Relaxed crystal structures

Tm6Cu2Al (Immm), relaxed in r2SCAN+rVV10:
{"group": "Immm", "cell": {"a": 9.124, "b": 9.515, "c": 9.89}, "sites": [["Tm", "8l", 0, 0.3064, 0.2394], ["Tm", "8m", 0.1956, 0, 0.1751], ["Tm", "8n", 0.2808, 0.3173, 0], ["Cu", "4g", 0, 0.1623, 0], ["Cu", "4i", 0, 0, 0.3792], ["Al", "2b", 0, 0.5, 0.5], ["Al", "2d", 0.5, 0, 0.5]]}

Cu5Au4Al (P-1), relaxed in r2SCAN+rVV10:
{"group": "P-1", "cell": {"a": 4.569, "b": 5.367, "c": 6.197, "alpha": 76.4, "beta": 74.39, "gamma": 77.5}, "sites": [["Cu", "1a", 0, 0, 0], ["Cu", "2i", 0.2149, 0.2861, 0.6094], ["Cu", "2i", 0.4065, 0.0938, 0.1922], ["Au", "2i", 0.1888, 0.798, 0.6143], ["Au", "2i", 0.3753, 0.6063, 0.2024], ["Al", "1c", 0, 0.5, 0]]}

Y3Cu9Al2 (Immm), relaxed in r2SCAN+rVV10:
{"group": "Immm", "cell": {"a": 4.144, "b": 8.512, "c": 12.511}, "sites": [["Y", "2a", 0, 0, 0], ["Y", "4i", 0, 0, 0.2878], ["Cu", "2d", 0.5, 0, 0.5], ["Cu", "8l", 0, 0.2889, 0.1304], ["Cu", "8l", 0, 0.3531, 0.3369], ["Al", "4h", 0, 0.1837, 0.5]]}

Sr2CuAl7 (P-4m2), relaxed in r2SCAN+rVV10:
{"group": "P-4m2", "cell": {"a": 4.325, "c": 11.319}, "sites": [["Sr", "2g", 0, 0.5, 0.2431], ["Cu", "1a", 0, 0, 0], ["Al", "1b", 0.5, 0.5, 0], ["Al", "1c", 0.5, 0.5, 0.5], ["Al", "1d", 0, 0, 0.5], ["Al", "2g", 0, 0.5, 0.6407], ["Al", "2g", 0, 0.5, 0.8746]]}

Sr2CuAl7 (P4mm), relaxed in r2SCAN+rVV10:
{"group": "P4mm", "cell": {"a": 4.283, "c": 11.4}, "sites": [["Sr", "1a", 0, 0, 0.991], ["Sr", "1b", 0.5, 0.5, 0.4818], ["Al", "2c", 0.5, 0, 0.2469], ["Al", "2c", 0.5, 0, 0.7316], ["Cu", "1a", 0, 0, 0.3658], ["Al", "1a", 0, 0, 0.585], ["Al", "1b", 0.5, 0.5, 0.8724], ["Al", "1b", 0.5, 0.5, 0.104]]}

W2CuAl5 (P4/mmm), relaxed in r2SCAN+rVV10:
{"group": "P4/mmm", "cell": {"a": 3.753, "c": 8.172}, "sites": [["W", "1a", 0, 0, 0], ["W", "1d", 0.5, 0.5, 0.5], ["Cu", "1b", 0, 0, 0.5], ["Al", "1c", 0.5, 0.5, 0], ["Al", "4i", 0, 0.5, 0.261]]}

W2CuAl5 (P-4m2), relaxed in r2SCAN+rVV10:
{"group": "P-4m2", "cell": {"a": 3.692, "c": 8.402}, "sites": [["Cu", "1a", 0, 0, 0], ["Al", "1b", 0.5, 0.5, 0], ["Al", "1c", 0.5, 0.5, 0.5], ["Al", "1d", 0, 0, 0.5], ["W", "2g", 0, 0.5, 0.2585], ["Al", "2g", 0, 0.5, 0.7723]]}

W2CuAl5 (P-4m2), relaxed in PBEsol:
{"group": "P-4m2", "cell": {"a": 3.692, "c": 8.412}, "sites": [["Cu", "1a", 0, 0, 0], ["Al", "1b", 0.5, 0.5, 0], ["Al", "1c", 0.5, 0.5, 0.5], ["Al", "1d", 0, 0, 0.5], ["W", "2g", 0, 0.5, 0.2585], ["Al", "2g", 0, 0.5, 0.7724]]}

W2CuAl5 (P4/mmm), relaxed in PBEsol:
{"group": "P4/mmm", "cell": {"a": 3.752, "c": 8.187}, "sites": [["W", "1a", 0, 0, 0], ["W", "1d", 0.5, 0.5, 0.5], ["Cu", "1b", 0, 0, 0.5], ["Al", "1c", 0.5, 0.5, 0], ["Al", "4i", 0, 0.5, 0.2613]]}

Sc6Cu2Al (Immm), relaxed in r2SCAN+rVV10:
{"group": "Immm", "cell": {"a": 8.805, "b": 8.966, "c": 9.285}, "sites": [["Sc", "8l", 0, 0.2138, 0.1799], ["Sc", "8m", 0.2943, 0, 0.2374], ["Sc", "8n", 0.316, 0.2802, 0], ["Cu", "4e", 0.1412, 0, 0], ["Cu", "4i", 0, 0, 0.3718], ["Al", "2b", 0, 0.5, 0.5], ["Al", "2d", 0.5, 0, 0.5]]}

Na2CuAl7 (P4mm), relaxed in r2SCAN+rVV10:
{"group": "P4mm", "cell": {"a": 4.032, "c": 11.909}, "sites": [["Na", "1a", 0, 0, 0.991], ["Na", "1b", 0.5, 0.5, 0.4678], ["Al", "2c", 0.5, 0, 0.2472], ["Al", "2c", 0.5, 0, 0.7301], ["Cu", "1a", 0, 0, 0.3719], ["Al", "1a", 0, 0, 0.5772], ["Al", "1b", 0.5, 0.5, 0.8777], ["Al", "1b", 0.5, 0.5, 0.0975]]}
